Relaxed structures: amorphous SiO2/HfO2 with an oxide layer of 75% Sc and 25% Te

Each slab has the added oxide between SiO2 below and HfO2 above. Learned potentials melted, quenched and relaxed it. DFT then relaxed only its middle, for up to 12 steps.

A slab (Hf24O109Sc6Si24Te2), relaxed in r2SCAN:
165
Lattice="10.5 0 0 0 10.5 0 0 0 29" pbc="T T F"
O 7.008 1.477 5.309
O 7.602 4.289 5.342
O 7.91 9.407 5.394
O 3.692 1.853 5.509
O 3.615 4.779 5.609
O 8.846 6.849 5.567
O 2.352 7.379 5.685
O 5.194 10.15 5.713
O 0.074 8.82 5.917
O 2.514 9.981 6.011
Si 6.789 10.482 5.953
Si 7.038 2.917 6.079
Si 9.007 8.393 6.12
Si 7.943 5.652 6.214
Si 3.836 0.393 6.263
Si 3.943 3.288 6.264
Si 2.973 6.073 6.432
Si 1.629 8.667 6.405
O 6.534 6.389 6.526
O 5.534 3.272 6.619
O 8.116 2.613 7.245
O 1.665 5.462 7.183
O 4.109 6.675 7.438
O 2.869 3.189 7.493
O 8.678 5.124 7.578
O 6.96 10.434 7.574
O 8.649 8.45 7.718
O 0.127 3.354 7.797
O 3.984 0.674 7.868
Si 5.672 6.67 7.858
Si 1.584 4.051 7.961
O 1.655 8.47 8.031
Si 9.042 3.619 8.092
Si 7.398 9.168 8.494
O 6.181 8.06 8.553
O 5.913 5.393 8.826
Si 3.768 0.802 9.458
O 8.22 3.69 9.521
O 1.646 4.531 9.473
Si 1.73 9.039 9.534
O 2.374 10.498 9.643
Si 6.921 4.677 9.958
O 7.901 9.494 9.981
O 3.642 2.236 10.146
O 0.264 9.334 10.223
O 4.941 10.416 10.215
O 2.564 8.078 10.582
O 7.72 5.907 10.673
Si 1.071 4.884 10.908
O 10.416 6.051 10.948
O 5.969 3.926 10.995
O 0.455 3.529 11.5
Si 7.991 9.205 11.545
Sc 4.349 3.134 11.741
O 2.445 5.197 11.694
Si 8.944 6.186 11.67
Si 0.297 10.031 11.694
O 0.81 1.026 11.802
Si 5.148 10.386 11.827
O 8.549 7.758 12.12
Si 2.718 8.426 12.175
O 6.579 9.617 12.205
O 9.233 10.06 12.242
O 5.098 1.371 12.407
O 3.977 9.424 12.489
Si 0.82 2.429 12.602
O 1.279 9.096 12.603
O 9 5.316 13.003
O 2.994 7.194 13.174
O 2.315 2.589 13.296
Si 2.702 5.557 13.288
O 4.105 4.749 13.488
O 10.209 2.539 13.743
O 1.299 5.192 14.018
Te 6.173 5.362 14.366
Sc 9.1 8.834 14.382
Hf 9.882 4.966 14.733
Si 2.638 2.395 14.95
O 4.093 1.688 14.964
Te 5.992 1.7 14.95
O 8.351 0.215 15.058
O 0.139 9.681 15.107
O 5.378 6.737 15.3
O 10.123 7.007 15.259
O 5.987 3.766 15.383
O 7.897 5.633 15.4
Hf 9.967 1.39 15.451
Sc 4.275 8.497 15.452
O 1.439 1.535 15.597
O 5.701 10.192 15.584
O 9.095 3.299 15.74
O 7.776 8.326 15.701
O 2.695 3.689 15.89
O 2.754 7.043 15.887
O 2.681 9.595 15.892
Hf 1.145 8.231 16.144
O 6.783 1.743 16.681
Hf 7.324 10.023 16.774
Hf 8.415 6.879 17.026
O 9.748 5.122 17.346
O 9.347 1.414 17.442
O 9.925 8.346 17.461
O 4.532 8.545 17.505
Hf 8.119 3.501 17.567
O 4.499 4.937 17.644
O 3.799 1.607 17.742
Sc 3.406 6.687 17.744
Hf 2.987 3.507 17.849
Sc 3.045 10.21 17.802
O 7.301 5.362 18.064
O 7.228 8.136 18.099
O 1.908 8.168 18.13
O 1.987 5.372 18.326
O 6.496 10.47 18.593
O 1.252 0.044 18.669
O 1.216 3.002 18.761
O 6.615 3.071 18.895
Hf 10.427 1.445 19.108
Sc 5.299 1.53 19.098
Hf 0.229 4.929 19.072
Hf 5.669 4.852 19.211
Hf 0.254 8.67 19.22
Hf 5.643 8.682 19.21
O 9.271 3.338 19.405
O 4.703 6.787 19.541
O 4.168 3.363 19.615
O 9.925 6.766 19.607
O 4.167 10.175 19.59
O 9.426 10.199 19.63
O 2.347 1.523 21.172
O 7.597 1.506 21.171
O 2.348 5.017 21.165
O 7.597 5.006 21.166
O 2.347 8.525 21.169
O 7.597 8.509 21.169
O 4.877 1.514 21.364
O 10.127 1.516 21.367
O 4.876 5.014 21.361
O 10.127 5.013 21.367
O 4.876 8.517 21.363
O 10.125 8.518 21.369
Hf 3.765 6.765 21.647
Hf 3.761 3.264 21.65
Hf 9.012 3.263 21.653
Hf 9.014 6.763 21.652
Hf 3.76 10.266 21.654
Hf 9.011 10.266 21.656
Hf 1.097 1.519 22.759
Hf 6.346 1.509 22.756
Hf 1.102 5.016 22.753
Hf 6.349 5.009 22.751
Hf 1.099 8.519 22.756
Hf 6.348 8.509 22.754
O 2.395 3.272 23.127
O 7.642 3.257 23.124
O 2.398 6.769 23.119
O 7.646 6.753 23.124
O 2.393 10.27 23.129
O 7.641 10.254 23.13
O 5.2 3.262 23.178
O 10.452 3.268 23.183
O 5.204 6.762 23.175
O 10.457 6.768 23.178
O 5.199 10.262 23.182
O 10.45 10.271 23.185

A slab (Hf24O109Sc6Si24Te2), relaxed in r2SCAN:
165
Lattice="10.5 0 0 0 10.5 0 0 0 29" pbc="T T F"
O 9.705 2.914 5.346
O 0.666 5.363 5.264
O 2.442 7.147 5.633
O 4.953 0.424 5.704
O 10.183 0.298 5.773
O 7.594 1.298 5.784
O 0.193 8.203 5.87
O 2.316 9.972 5.87
Si 9.18 1.547 6.122
Si 10.303 4.247 6.079
O 4.221 5.457 6.112
Si 0.956 6.766 6.087
O 5.508 2.968 6.239
O 4.506 8.368 6.332
Si 0.749 9.684 6.336
Si 6.073 1.426 6.386
O 6.653 5.391 6.377
Si 3.874 9.891 6.407
O 9.153 5.271 6.538
Si 3.725 6.947 6.569
Si 5.353 4.503 6.756
O 0.578 3.699 7.4
Si 7.882 5.614 7.382
O 9.308 1.839 7.721
O 0.909 6.389 7.686
O 6.154 0.969 7.952
O 7.91 7.113 8.033
O 0.769 9.697 7.969
O 3.804 10.355 7.971
O 3.369 6.848 8.166
O 5.13 4.514 8.377
Si 10.492 2.656 8.496
O 7.689 4.542 8.604
Si 4.909 0.551 8.921
O 1.204 1.643 8.874
Si 2.011 6.292 8.872
Si 1.138 0.076 9.3
Si 6.304 4.904 9.508
O 4.437 1.908 9.721
Si 8.238 7.057 9.675
O 1.442 5.083 9.836
O 9.647 2.809 9.904
O 6.972 2.57 10.023
O 1.747 7.517 9.953
O 2.488 10.021 10.027
O 8.227 8.595 10.073
O 5.415 10.035 10.056
O 6.862 6.292 10.185
O 9.624 6.385 10.277
O 0.077 10.45 10.519
Si 8.384 2.092 10.662
Si 5.485 2.701 10.682
O 5.438 4.325 10.765
O 8.079 0.528 10.87
Si 2.45 8.624 10.89
Si 0.421 5.67 11.064
O 3.981 8.183 11.243
Si 8.031 9.502 11.382
Si 5.094 9.381 11.509
O 10.219 4.472 11.94
O 6.604 9.035 12.058
Si 0.172 10.075 12.132
O 5.371 2.256 12.198
O 8.409 2.671 12.185
O 1.486 9.042 12.164
O 1.363 6.195 12.271
O 9.268 9.264 12.4
O 4.342 10.242 12.614
Si 9.282 3.727 13.032
O 0.326 0.813 13.111
Sc 3.658 1.51 13.164
O 8.039 4.739 13.546
O 2.782 3.403 13.551
Sc 6.34 3.188 13.834
Sc 1.386 4.869 13.813
O 10.365 3.381 14.191
O 2.459 0.424 14.562
O 4.818 2.01 14.627
O 9.928 6.194 14.576
Te 2.623 9.047 14.562
O 7.787 2.39 14.704
O 7.427 7.142 14.677
Si 8.353 5.785 14.804
O 0.81 8.775 14.962
Sc 0.632 1.556 15.053
O 7.056 10.069 15.148
Te 6.099 8.483 15.184
Hf 3.689 3.466 15.448
O 5.628 4.365 15.406
O 2.442 5.182 15.598
Hf 7.666 1.228 16.214
O 2.074 2.571 16.172
O 8.184 5.062 16.226
Hf 10.32 7.497 16.154
O 9.651 0.752 16.294
O 3.272 8.941 16.309
O 5.98 8.383 17.023
O 8.826 8.282 17.071
O 0.311 5.875 17.231
O 5.913 1.935 17.33
Hf 6.279 4.104 17.376
O 8.066 2.969 17.627
O 4.115 3.86 17.58
Hf 2.02 4.539 17.607
O 0.792 8.455 17.704
O 0.362 3.457 17.874
O 7.678 0.1 18.037
Hf 9.229 4.729 18.115
Sc 2.452 9.635 18.096
Hf 9.714 9.936 18.139
O 1.037 0.508 18.284
O 3.98 0.353 18.44
O 7.225 5.545 18.461
Hf 5.805 9.92 18.479
O 2.177 5.753 19.116
Hf 4.416 2.21 19.185
Hf 7.667 1.895 19.413
Hf 0.554 2.132 19.374
Hf 0.86 7.191 19.384
Sc 7.845 7.275 19.389
O 2.482 2.941 19.544
O 9.562 6.131 19.491
O 9.435 0.889 19.572
O 6.034 3.412 19.584
O 6.199 8.553 19.74
O 9.483 8.673 19.73
O 9.335 3.404 19.819
O 2.306 8.644 19.777
O 5.976 0.876 19.865
O 0.727 2.197 21.444
O 4.229 2.195 21.439
O 7.728 2.199 21.438
O 0.735 7.448 21.425
O 4.229 7.446 21.436
O 7.729 7.448 21.429
O 0.735 4.722 21.628
O 4.232 4.722 21.629
O 7.732 4.726 21.627
O 0.733 9.977 21.622
O 4.234 9.973 21.635
O 7.731 9.976 21.629
Hf 2.483 3.607 21.922
Hf 5.982 3.608 21.918
Hf 9.481 3.611 21.923
Hf 2.481 8.859 21.914
Hf 5.982 8.86 21.919
Hf 9.482 8.863 21.908
Hf 0.731 0.942 23.023
Hf 4.233 0.945 23.024
Hf 7.732 0.947 23.022
Hf 0.735 6.199 23.012
Hf 4.233 6.193 23.019
Hf 7.733 6.198 23.014
O 2.481 2.239 23.398
O 5.98 2.24 23.393
O 9.475 2.243 23.4
O 2.484 5.049 23.444
O 5.983 5.047 23.442
O 9.484 5.053 23.442
O 2.476 7.491 23.389
O 5.985 7.488 23.392
O 9.483 7.494 23.379
O 2.478 10.297 23.443
O 9.484 10.299 23.44
O 5.985 10.297 23.45

A slab (Hf24O109Sc6Si24Te2), relaxed in r2SCAN:
165
Lattice="10.5 0 0 0 10.5 0 0 0 29" pbc="T T F"
O 9.567 7.525 5.044
O 6.724 8.22 5.022
O 1.742 6.793 5.5
O 4.538 7.1 5.543
Si 8.147 7.855 5.812
Si 0.199 6.823 6.022
Si 5.357 8.448 5.961
O 7.968 3.675 6.192
O 10.166 5.298 6.272
Si 3.17 6.574 6.272
O 4.016 9.436 6.303
O 6.979 1.038 6.485
O 5.403 3.307 6.473
O 3.407 5.007 6.524
O 8.493 9.266 6.594
O 7.877 6.436 6.657
Si 6.842 2.643 6.82
Si 8.683 5.002 6.878
O 6.141 8.973 7.318
Si 7.304 10.127 7.306
Si 4.506 4.257 7.439
O 0.11 7.643 7.424
O 3.148 7.397 7.676
Si 3.329 9.028 7.751
O 1.824 9.548 8.001
O 6.963 2.756 8.43
O 5.345 5.358 8.352
O 3.683 3.305 8.45
O 8.854 4.557 8.451
Si 0.592 8.653 8.588
O 7.638 0.006 8.832
O 9.391 1.949 9.078
O 4.172 9.455 9.067
O 10.077 9.801 9.071
Si 8.312 3.175 9.232
Si 9.037 0.421 9.501
Si 5.254 5.781 9.928
Si 4.057 3 9.99
O 0.747 7.886 10.021
O 4.342 7.079 10.149
O 5.332 2.099 10.404
Si 4.717 8.647 10.372
O 2.753 2.298 10.558
O 6.704 6.111 10.613
O 6.335 8.676 10.641
O 4.43 4.52 10.651
O 7.76 3.117 10.782
O 8.836 0.446 11.084
O 8.864 7.69 11.297
Si 7.234 7.503 11.367
Si 6.474 2.389 11.547
Si 0.016 8.06 11.498
O 3.897 9.179 11.639
O 0.587 1.673 11.717
Si 2.121 2.064 12.038
Si 10.011 0.558 12.178
O 0.129 9.559 12.16
O 6.702 0.994 12.381
O 0.829 7.13 12.52
O 5.875 3.366 12.666
O 2.702 0.737 12.751
O 2.532 3.364 12.87
Sc 4.133 4.456 12.937
O 6.724 7.454 12.916
Si 3.527 9.906 13.019
O 3.563 6.383 13.194
O 10.146 3.63 13.462
O 9.417 1.113 13.578
Te 9.463 5.431 13.62
Si 6.333 0.376 13.844
O 7.721 4.885 13.799
O 4.841 10.293 13.832
O 2.615 8.96 13.998
Te 2.209 7.087 14.243
Si 7.15 7.962 14.411
O 7.215 9.604 14.366
Si 9.977 2.374 14.486
Sc 6.705 3.458 14.733
O 8.681 7.535 14.662
O 4.792 4.239 14.77
O 6.612 1.425 15.033
O 0.885 1.951 15.142
O 10.064 5.508 15.408
O 8.854 2.765 15.62
O 6.183 7.477 15.653
O 3.399 6.896 15.947
O 9.677 10.122 15.879
Hf 1.153 0.125 16.112
Hf 5.012 5.513 16.282
O 1.187 8.502 16.322
O 6.915 4.567 16.4
Sc 9.61 8.036 16.37
Sc 7.902 0.429 16.516
O 2.963 0.941 16.479
Sc 2.33 2.709 16.981
Hf 9.053 4.47 16.965
O 3.933 4.234 17.411
O 8.113 8.995 17.387
O 0.583 4.068 17.528
O 8.86 6.381 17.638
O 0.718 1.039 17.743
Hf 2.588 7.929 17.704
Hf 6.066 8.247 17.718
O 6.102 10.386 17.664
O 5.349 6.284 18.115
O 4.256 8.808 18.262
O 8.441 1.062 18.365
O 1.738 6.476 18.718
O 8.468 3.991 18.836
O 2.401 2.625 18.983
O 1.581 9.147 18.99
O 5.455 2.577 19.192
Hf 5.078 0.677 19.284
Hf 4.905 4.513 19.3
Hf 1.299 4.372 19.379
O 7.042 7.944 19.439
Hf 8.347 9.602 19.378
Hf 1.393 0.911 19.606
Hf 8.327 6.233 19.624
O 9.53 8.011 19.712
Hf 8.728 2.289 19.881
O 0.086 2.723 20.005
Sc 0.881 7.654 20.122
O 9.98 0.163 20.243
O 3.267 0.294 20.166
O 3.182 4.9 20.202
O 6.63 5.209 20.222
O 10.236 5.504 20.237
O 6.746 0.098 20.258
O 1.405 1.379 21.859
O 4.917 1.381 21.857
O 8.41 1.386 21.857
O 1.413 6.629 21.852
O 4.908 6.631 21.854
O 8.409 6.634 21.851
O 1.411 4.099 22.048
O 4.91 4.102 22.044
O 1.408 9.352 22.049
O 8.409 9.357 22.048
O 8.41 4.107 22.052
O 4.909 9.353 22.053
Hf 3.16 5.218 22.335
Hf 6.659 5.22 22.334
Hf 10.161 5.218 22.334
Hf 3.159 10.466 22.34
Hf 6.659 10.472 22.341
Hf 10.159 10.472 22.34
Hf 1.409 2.633 23.442
Hf 4.91 2.634 23.439
Hf 8.409 2.634 23.443
Hf 1.408 7.879 23.438
Hf 4.908 7.881 23.44
Hf 8.408 7.884 23.436
O 3.161 1.337 23.809
O 6.663 1.339 23.817
O 10.157 1.338 23.817
O 3.159 6.585 23.81
O 6.658 6.588 23.809
O 10.161 6.588 23.806
O 3.16 3.779 23.865
O 6.657 3.782 23.863
O 10.16 3.781 23.866
O 3.156 9.028 23.868
O 6.659 9.03 23.866
O 10.157 9.029 23.865

A slab (Hf24O109Sc6Si24Te2), relaxed in r2SCAN:
165
Lattice="10.5 0 0 0 10.5 0 0 0 29" pbc="T T F"
O 8.241 4.316 5.171
O 5.349 4.508 5.303
O 0.232 5.026 5.29
O 10.277 2.437 5.692
O 2.716 5.594 5.704
O 0.695 7.567 5.76
Si 9.689 3.949 5.876
O 0.072 10.287 5.939
Si 6.854 4.629 5.985
O 8.18 1.117 6.132
Si 1.188 6.043 6.107
O 2.595 9.152 6.119
Si 3.985 4.705 6.229
O 5.634 1.477 6.352
Si 0.996 9.025 6.427
Si 9.772 1.103 6.49
O 3.477 3.138 6.467
O 6.851 6.189 6.495
O 5.046 8.304 6.932
Si 7.044 1.832 7.047
O 6.988 3.467 7.137
Si 4.295 1.884 7.164
Si 3.743 9.258 7.268
Si 5.669 6.847 7.434
O 3.729 0.395 7.482
O 9.613 4.097 7.503
O 4.532 5.652 7.479
O 0.929 5.877 7.718
O 0.747 9.041 8.038
O 9.845 1.242 8.142
O 7.288 1.22 8.543
O 4.702 2.615 8.549
Si 10.188 5.199 8.542
O 3.22 8.6 8.661
O 8.946 6.193 8.826
O 6.398 7.083 8.86
Si 8.707 0.628 9.281
Si 1.771 8.963 9.286
Si 7.613 6.448 9.682
O 7.9 9.786 9.829
O 1.847 10.469 9.833
O 0.22 4.816 10.01
O 7.041 5.001 10.092
O 1.016 2.479 10.18
Si 4.803 2.683 10.152
O 8.826 3.052 10.389
O 9.844 0.583 10.53
O 1.317 7.972 10.472
O 4.158 4.133 10.58
Si 0.926 0.946 10.689
O 6.285 2.641 10.821
Si 10.375 3.454 10.806
O 3.974 1.512 10.897
O 7.889 7.409 10.938
Si 7.46 3.737 10.957
Si 7.467 8.973 11.202
O 5.945 9.031 11.75
O 1.725 0.973 12.142
Te 3.079 4.578 12.079
Si 1.505 8.043 12.099
Si 3.278 1.358 12.358
O 10.494 3.486 12.38
O 8.334 9.546 12.414
O 7.675 4.259 12.467
O 2.987 8.518 12.456
O 1.421 6.495 12.641
O 0.37 8.96 12.77
O 4.356 5.527 12.982
O 3.389 2.891 13.065
Sc 4.642 9.017 13.207
O 9.897 0.898 13.336
O 4.11 0.432 13.368
O 9.585 6.058 13.408
Si 9.601 9.807 13.363
Si 8.276 5.162 13.674
Si 0.607 5.994 13.984
Hf 10.266 2.599 14.245
O 1.084 4.509 14.498
O 7.176 6.024 14.456
Te 5.554 2.163 14.677
O 8.779 4.049 14.79
O 9.143 9.371 14.844
Sc 5.098 5.956 14.89
O 0.941 7.094 15.113
O 5.865 3.942 15.166
O 4.625 8.075 15.349
O 1.184 2.112 15.6
O 9.205 1.705 15.783
O 4.068 2.114 15.837
O 3.298 5.544 15.752
Sc 2.533 3.676 15.943
O 6.406 1.148 16.071
Sc 8.294 10.474 16.154
Sc 7.602 4.818 16.353
Hf 2.366 7.417 16.433
O 6.022 6.155 16.742
Hf 0.041 1.891 17.331
Hf 5.461 8.354 17.367
O 2.262 9.195 17.412
O 1.303 3.677 17.592
O 8.645 6.042 17.631
O 7.17 9.389 17.586
O 6.484 3.56 17.722
O 9.503 0.155 17.806
Hf 5.184 1.776 17.859
O 9.226 3.379 17.865
O 3.91 3.519 17.927
O 1.204 6.7 17.92
O 3.829 6.895 17.912
O 4.622 10.241 17.919
Sc 10.436 5.093 18.31
Hf 5.22 5.201 18.366
O 1.536 1.384 18.781
O 6.764 1.394 19.041
O 6.079 7.345 18.983
Hf 2.873 10.228 19.001
Hf 8.195 10.346 19.29
Hf 2.45 3.224 19.352
Hf 7.858 3.239 19.384
Hf 7.904 6.695 19.423
Hf 2.52 6.634 19.487
O 3.936 1.584 19.675
O 6.649 4.965 19.724
O 1.341 4.917 19.787
O 9.106 1.586 19.94
O 9.14 5.007 19.932
O 3.837 5.101 19.895
O 3.357 8.508 19.923
O 8.869 8.48 19.852
O 2.621 3.268 21.536
O 7.871 3.261 21.536
O 2.62 6.763 21.535
O 7.87 6.765 21.535
O 2.619 10.261 21.534
O 7.869 10.264 21.537
O 5.149 3.263 21.733
O 10.401 3.262 21.732
O 5.149 6.764 21.731
O 10.399 6.758 21.732
O 5.15 10.264 21.732
O 10.396 10.261 21.732
Hf 4.037 1.512 22.016
Hf 9.285 1.513 22.018
Hf 4.035 5.013 22.019
Hf 9.285 5.01 22.019
Hf 4.035 8.514 22.018
Hf 9.284 8.51 22.018
Hf 1.373 3.262 23.122
Hf 6.623 3.262 23.122
Hf 1.372 6.76 23.122
Hf 6.621 6.763 23.121
Hf 1.371 10.26 23.119
Hf 6.623 10.262 23.123
O 0.228 1.512 23.545
O 2.669 1.514 23.487
O 5.477 1.512 23.547
O 7.92 1.516 23.494
O 0.226 5.01 23.548
O 2.669 5.015 23.494
O 5.476 5.014 23.546
O 7.917 5.013 23.491
O 0.228 8.51 23.542
O 2.67 8.512 23.492
O 5.478 8.515 23.545
O 7.92 8.513 23.494

A slab (Hf24O109Sc6Si24Te2), relaxed in r2SCAN:
165
Lattice="10.5 0 0 0 10.5 0 0 0 29" pbc="T T F"
O 6.974 1.133 5.149
O 4.211 0.313 5.33
O 9.504 0.503 5.34
O 8.792 3.213 5.339
O 1.548 0.157 5.374
Si 8.408 1.641 5.738
O 10.424 8.464 5.867
Si 5.689 0.572 6
Si 2.854 0.858 6.046
O 9.564 5.928 5.987
Si 0.152 10.073 6.033
O 3.076 2.492 6.121
Si 8.686 4.574 6.285
O 7.142 5.053 6.266
O 6.045 9.573 6.494
Si 9.586 7.378 6.764
O 4.683 4.481 6.883
O 8.088 7.968 6.864
O 5.433 1.809 7.037
Si 4.251 2.934 7.182
Si 5.97 5.375 7.33
O 8.391 1.663 7.373
O 5.741 6.997 7.409
Si 6.633 8.383 7.407
O 2.651 0.529 7.656
O 0.504 2.255 7.711
O 0.215 10.229 7.668
O 9.149 4.119 7.778
Si 9.465 2.589 8.175
Si 1.196 0.878 8.29
O 10.138 7.206 8.298
O 3.826 2.789 8.722
O 6.43 4.784 8.766
O 6.766 9.087 8.849
O 8.542 2.747 9.592
Si 0.331 7.133 9.771
O 1.248 0.806 9.857
Si 7.244 3.801 9.856
O 1.594 6.105 9.953
Si 4.312 3.096 10.236
O 0.814 8.635 10.222
Si 6.05 9.098 10.327
O 4.945 10.33 10.333
O 5.932 2.988 10.418
O 3.643 4.513 10.639
O 9.704 6.6 10.774
O 5.239 7.814 10.84
Si 1.041 10.079 10.897
O 7.795 4.774 11.007
O 3.68 1.95 11.2
Si 2.313 5.273 11.183
O 7.255 9.361 11.41
Si 3.948 0.389 11.47
O 10.238 0.114 11.675
O 2.484 10.088 11.696
O 1.307 4.165 11.843
Si 8.743 5.804 11.79
O 2.747 6.273 12.38
O 7.817 6.918 12.469
Sc 4.604 7.383 12.655
Si 7.615 8.492 12.751
O 4.537 0.079 12.944
O 9.601 5.031 12.925
Si 0.362 4.009 13.171
O 5.313 5.751 13.431
O 8.955 9.076 13.42
Te 9.639 0.445 13.451
O 10.382 2.536 13.549
O 6.316 8.521 13.747
O 3.276 8.054 14.135
O 0.723 10.378 14.14
Sc 2.69 10.032 14.217
O 3.339 1.794 14.387
Sc 2.481 6.176 14.489
Te 5.171 1.317 14.562
O 1.129 4.566 14.554
Si 5.545 5.431 14.975
O 6.34 4.033 15.309
O 4.889 10.171 15.403
O 3.967 5.063 15.473
O 6.388 6.612 15.716
Hf 6.251 8.691 15.815
O 8.376 2.435 15.954
Sc 3.093 3.164 15.967
O 2.293 9.685 16.087
O 7.825 9.874 16.087
O 1.829 6.995 16.238
Sc 10.234 3.492 16.251
O 4.794 2.074 16.374
O 1.34 2.3 16.362
Si 7.388 3.631 16.474
Si 2.811 8.28 16.574
O 8.441 4.864 16.708
O 4.411 7.923 16.694
Sc 8.119 0.838 17.402
O 0.262 4.772 17.754
O 6.777 2.967 17.877
O 6.315 0.24 18.02
Hf 8.165 6.481 18.035
O 6.681 8.02 17.986
O 9.951 2.272 18.116
O 3.112 2.946 18.113
O 9.947 7.562 18.129
O 6.376 5.485 18.197
O 3.119 5.643 18.222
O 2.6 8.192 18.225
O 3.114 0.411 18.259
Hf 1.422 1.568 18.284
Hf 4.8 1.464 18.418
Hf 1.245 6.478 18.418
Hf 4.828 6.695 18.46
O 8.511 10.257 19.133
O 0.976 10.344 19.367
O 8.502 5.214 19.523
Hf 10.031 3.796 19.591
Hf 6.607 9.373 19.576
Hf 6.636 4.061 19.694
Hf 3.084 4.218 19.722
Hf 9.965 8.967 19.668
Hf 2.97 9.474 19.708
O 1.335 2.611 20.044
O 4.934 2.7 20.035
O 1.255 5.166 19.986
O 4.82 5.234 20.036
O 4.764 7.975 19.991
O 4.817 10.454 19.955
O 8.185 7.895 20.122
O 8.261 2.79 20.188
O 1.227 7.848 20.155
O 3.028 3.813 21.768
O 6.539 3.811 21.771
O 10.036 3.813 21.771
O 3.032 9.061 21.763
O 6.54 9.061 21.765
O 10.034 9.062 21.764
O 3.03 1.284 21.963
O 6.536 1.283 21.96
O 10.033 1.285 21.965
O 3.034 6.533 21.963
O 6.532 6.532 21.959
O 10.031 6.532 21.964
Hf 4.783 2.398 22.247
Hf 1.282 7.647 22.245
Hf 4.784 7.648 22.248
Hf 8.283 7.649 22.246
Hf 1.282 2.4 22.255
Hf 8.284 2.402 22.252
Hf 3.031 10.309 23.35
Hf 6.535 10.312 23.35
Hf 3.031 5.061 23.355
Hf 6.532 5.064 23.354
Hf 10.032 5.062 23.357
Hf 10.032 10.309 23.351
O 1.284 3.766 23.731
O 4.779 3.766 23.719
O 8.287 3.767 23.729
O 1.285 9.012 23.72
O 4.784 9.016 23.718
O 8.286 9.016 23.721
O 1.281 0.955 23.781
O 4.783 0.957 23.773
O 8.282 0.959 23.779
O 1.281 6.209 23.778
O 4.784 6.209 23.781
O 8.279 6.21 23.778
